Relaxed surfaces of Rb4WO5 (C2)

Miller indices refer to the conventional cell with roughly a = 11.5 Å, b = 6.0 Å, c = 7.9 Å, beta = 130.5°. A slab's termination, or an adsorbate's site, needn't be the most stable one. Unless it was free, the lattice is the bulk crystal's, which may come from another functional.

A (110) slab (15 O, 12 Rb and 3 W atoms), relaxed in r2SCAN with the first 10 atoms held:
30
Lattice="6.4874 0 0 -1.8228 6.4479 0 0 0 29.4852" pbc="T T F"
Rb 1.978 1.393 12.841
O 6.02 0.338 13.126
Rb -0.651 4.544 13.92
O 4.101 2.412 14.335
O 1.842 6.247 14.35
W 5.194 0.936 14.624
O 0.148 2.136 15.056
Rb 2.44 3.984 15.849
O 3.783 6.401 16.146
Rb 1.791 0.574 16.644
Rb 2.869 6.02 8.142
O 0.391 4.815 8.275
Rb 1.882 2.511 8.94
O 0.31 0.447 9.616
O 4.488 4.328 9.584
W -0.424 5.39 9.772
O 2.844 0.186 10.206
Rb 5.08 2.049 10.95
O 0.066 4.374 11.263
Rb 2.685 5.064 11.714
Rb -0.687 3.233 17.668
O 3.279 2.309 18.033
Rb 3.098 6.409 18.832
O 1.026 1.67 19.366
W 2.568 2.845 19.615
O 1.371 4.267 19.61
O 4.024 4.053 19.892
Rb -0.213 6.025 20.851
O 3.105 1.828 21.052
Rb 5.724 2.622 21.305

A (001) slab (15 O, 12 Rb and 3 W atoms), relaxed in r2SCAN:
30
Lattice="5.9177 0 0 -2.9589 5.7733 0 0 0 32.6297" pbc="T T F"
Rb 3.124 1.026 8.145
O 0.777 0.183 8.948
Rb 0.007 2.947 9.289
O 2.894 3.451 9.47
O 1.028 5.238 10.233
W 2.85 5.155 10.344
O -0.066 1.062 11.311
Rb 3.001 1.609 11.557
O 3.546 4.333 11.865
Rb 0.199 3.804 12.699
Rb 0.185 0.334 13.95
O 0.594 5.558 14.825
Rb 2.977 2.476 15.228
O -0.017 3.042 15.364
O -1.942 4.71 16.315
W -0.132 4.71 16.315
O 2.942 0.604 17.266
Rb 0.018 1.17 17.402
O 0.594 3.861 17.805
Rb 3.143 3.312 18.68
Rb 0.199 5.615 19.93
O -2.372 5.086 20.764
Rb 0.043 2.037 21.073
O 2.893 2.584 21.319
W 2.85 4.264 22.286
O 1.028 4.181 22.397
O -0.064 0.195 23.16
Rb 2.966 0.699 23.341
O 3.736 3.463 23.682
Rb 0.165 2.62 24.485

A (11-1) slab (15 O, 12 Rb and 3 W atoms), relaxed in r2SCAN with the first 10 atoms held:
30
Lattice="6.4874 0 0 0.8762 6.643 0 0 0 29.2487" pbc="T T F"
Rb 2.44 0.068 12.697
O 4.198 3.969 12.917
O 1.842 2.703 13.349
Rb 6.643 4.892 13.501
W 3.371 3.27 14.371
O 3.783 1.484 14.677
O 2.278 4.482 15.262
Rb 6.455 1.538 15.472
O 4.812 3.764 15.547
Rb 4.014 6.23 16.551
Rb 5.198 2.471 8.036
O 6.709 6.334 8.172
Rb 1.9 0.244 8.813
O 4.437 4.874 8.907
W 6.018 5.589 9.649
O 6.551 3.797 9.9
O 4.095 0.256 10.502
Rb 2.611 3.711 10.696
O 0.976 6.053 10.863
Rb 5.852 1.916 11.749
Rb 0.639 4.435 17.4
O 1.38 1.651 17.694
O 5.589 0.322 18.237
Rb 3.901 2.659 18.173
W 0.63 0.975 19.209
O 2.015 5.893 19.662
O 2.083 1.707 20.215
O 5.956 2.049 20.184
Rb 4.801 6.604 20.491
Rb 1.163 3.817 21.283

A (20-1) slab (15 O, 12 Rb and 3 W atoms), relaxed in r2SCAN:
30
Lattice="5.9177 0 0 -2.9589 6.0119 0 0 0 32.0438" pbc="T T F"
Rb 2.892 1.583 8.208
O -0.111 1.278 8.548
Rb 0.244 3.927 9.106
O -2.28 4.901 9.554
W -0.107 0.412 10.228
O 3.979 0.41 10.257
O 0.779 1.905 10.93
Rb 3.204 2.972 11.557
O 2.878 5.66 12.016
Rb -0.018 5.648 12.583
Rb 0.046 1.864 13.658
O 2.928 1.829 14.277
Rb 3.125 4.545 14.842
O 0.594 5.485 15.304
O 1.007 1.021 16.022
W 2.82 1.021 16.022
O 3.553 2.57 16.74
Rb 0.166 3.51 17.202
O 2.928 0.214 17.767
Rb 0.046 0.179 18.386
Rb 2.941 2.407 19.46
O -0.081 2.395 20.028
Rb 0.246 5.083 20.487
O 0.779 0.138 21.114
W -0.107 1.631 21.816
O 3.979 1.633 21.787
O 0.679 3.154 22.489
Rb 3.203 4.128 22.937
O -0.111 0.765 23.496
Rb 2.892 0.46 23.836
